Relaxed structures: Fm-3m Cu(111) on Fm-3m HgF2(111)

7 cells of Cu(111) on 3 of HgF2(111), with [12-3] along [1-21]; the film is strained by +1.6% and +1.6% in the plane and −1.0% along its normal. The learned potential PET-MAD placed the film on the substrate, for up to three pairs of terminations. DFT then relaxed up to 6 Å on each side of the interface, with the rest of the substrate held and the rest of the film rigid, and the same atoms of each slab alone.

The interface (Cu42F42Hg21), relaxed in r2SCAN+rVV10:
105
Lattice="0 6.7851 0 -5.8761 -3.3925 0 0 0 46.08" pbc="T T F"
F -1.961 -1.123 6.677
F -3.92 2.269 6.677
F -0.002 2.269 6.677
Hg -3.92 0.006 7.435
Hg -0.002 0.006 7.435
Hg -1.961 3.399 7.435
F -3.92 -2.257 8.236
F -1.961 1.136 8.236
F -0.003 4.528 8.236
F -3.921 0 9.875
F -0.003 0 9.875
F -1.962 3.393 9.875
Hg -1.959 1.13 10.645
Hg -3.918 4.522 10.645
Hg 0 4.522 10.645
F -1.959 -1.131 11.449
F -3.917 2.262 11.449
F 0 2.262 11.449
F -3.917 -2.262 13.048
F -1.959 1.131 13.048
F 0 4.523 13.048
Hg -1.959 -1.131 13.848
Hg -3.917 2.262 13.848
Hg 0 2.262 13.848
F -3.917 0 14.647
F 0 0 14.647
F -1.959 3.393 14.647
F -1.959 -1.131 16.247
F -3.917 2.262 16.247
F 0 2.262 16.247
Hg -3.917 0 17.046
Hg 0 0 17.046
Hg -1.959 3.393 17.046
F -3.917 -2.262 17.846
F -1.959 1.131 17.846
F 0 4.523 17.846
F -3.917 0 19.445
F 0 0 19.445
F -1.959 3.393 19.445
Hg -3.917 -2.262 20.245
Hg -1.959 1.131 20.245
Hg 0 4.523 20.245
F -1.959 -1.131 21.044
F -3.917 2.262 21.044
F 0 2.262 21.044
F -3.86 -2.168 22.654
F -5.819 1.033 22.656
F -2.071 1.128 22.655
Hg -5.799 -1.176 23.429
Hg -1.959 -1.046 23.429
Hg -3.992 2.216 23.43
F -1.956 3.39 23.946
F -5.874 3.391 24.057
F -3.917 -0.002 24.585
F -0.087 2.031 25.863
F -4.061 2.452 25.861
F -1.716 5.688 25.86
Hg -1.954 3.393 26.129
Hg -3.914 0.004 26.892
Hg -5.873 3.388 27.084
F -2.17 1.894 27.932
F -0.549 3.954 27.931
F -3.151 4.334 27.926
Cu -2.796 -0.888 29.294
Cu -5.241 -0.526 29.297
Cu -3.705 1.41 29.294
Cu -1.052 0.933 29.356
Cu -4.531 3.837 29.357
Cu -0.277 5.402 29.358
Cu -1.955 3.391 29.453
Cu -4.186 -1.457 31.343
Cu -2.515 0.489 31.342
Cu -5.035 0.962 31.346
Cu -0.81 2.425 31.359
Cu -3.363 2.885 31.36
Cu -5.872 3.392 31.364
Cu -1.69 4.865 31.359
Cu -5.59 -1.931 33.382
Cu -1.4 -0.472 33.383
Cu -3.917 0.006 33.38
Cu -2.235 1.944 33.384
Cu -4.759 2.427 33.381
Cu -0.561 3.889 33.384
Cu -3.081 4.367 33.386
Cu -2.793 -0.958 35.41
Cu -5.311 -0.473 35.41
Cu -1.114 0.981 35.41
Cu -3.632 1.465 35.41
Cu -1.953 3.404 35.41
Cu -4.472 3.888 35.41
Cu -0.275 5.342 35.41
Cu -4.197 -1.45 37.422
Cu 0 0.004 37.422
Cu -2.518 0.489 37.422
Cu -5.037 0.973 37.422
Cu -0.839 2.427 37.422
Cu -3.358 2.912 37.422
Cu -1.679 4.851 37.422
Cu -5.596 -1.934 39.425
Cu -1.399 -0.48 39.425
Cu -3.917 0.005 39.425
Cu -2.238 1.944 39.425
Cu -4.756 2.428 39.425
Cu -0.559 3.882 39.425
Cu -3.077 4.367 39.425

The strained slab of Fm-3m Cu(111) alone (Cu42), relaxed in r2SCAN+rVV10:
42
Lattice="0 6.7851 0 -5.8761 -3.3925 0 0 0 24" pbc="T T F"
Cu -2.789 -0.965 6.979
Cu -5.307 -0.481 6.98
Cu -1.109 0.973 6.98
Cu -3.627 1.458 6.979
Cu -1.949 3.397 6.979
Cu -4.466 3.881 6.98
Cu -0.271 5.336 6.981
Cu -4.189 -1.45 8.983
Cu -2.51 0.487 8.982
Cu -5.03 0.973 8.982
Cu -0.832 2.427 8.982
Cu -3.349 2.91 8.982
Cu -5.867 3.396 8.984
Cu -1.672 4.85 8.983
Cu -5.59 -1.935 10.996
Cu -1.394 -0.483 10.995
Cu -3.911 0.003 10.994
Cu -2.233 1.941 10.993
Cu -4.751 2.427 10.995
Cu -0.555 3.881 10.995
Cu -3.073 4.364 10.995
Cu -2.794 -0.967 13.006
Cu -5.312 -0.483 13.006
Cu -1.115 0.971 13.006
Cu -3.633 1.456 13.006
Cu -1.954 3.395 13.006
Cu -4.472 3.879 13.006
Cu -0.275 5.333 13.006
Cu -4.198 -1.459 15.018
Cu -2.519 0.48 15.018
Cu -5.037 0.964 15.018
Cu -0.84 2.418 15.018
Cu -3.358 2.903 15.018
Cu -1.68 4.841 15.018
Cu -0.001 6.78 15.018
Cu -5.597 -1.943 17.021
Cu -1.399 -0.489 17.021
Cu -3.918 -0.004 17.021
Cu -2.239 1.934 17.021
Cu -4.757 2.419 17.021
Cu -0.56 3.873 17.021
Cu -3.078 4.357 17.021
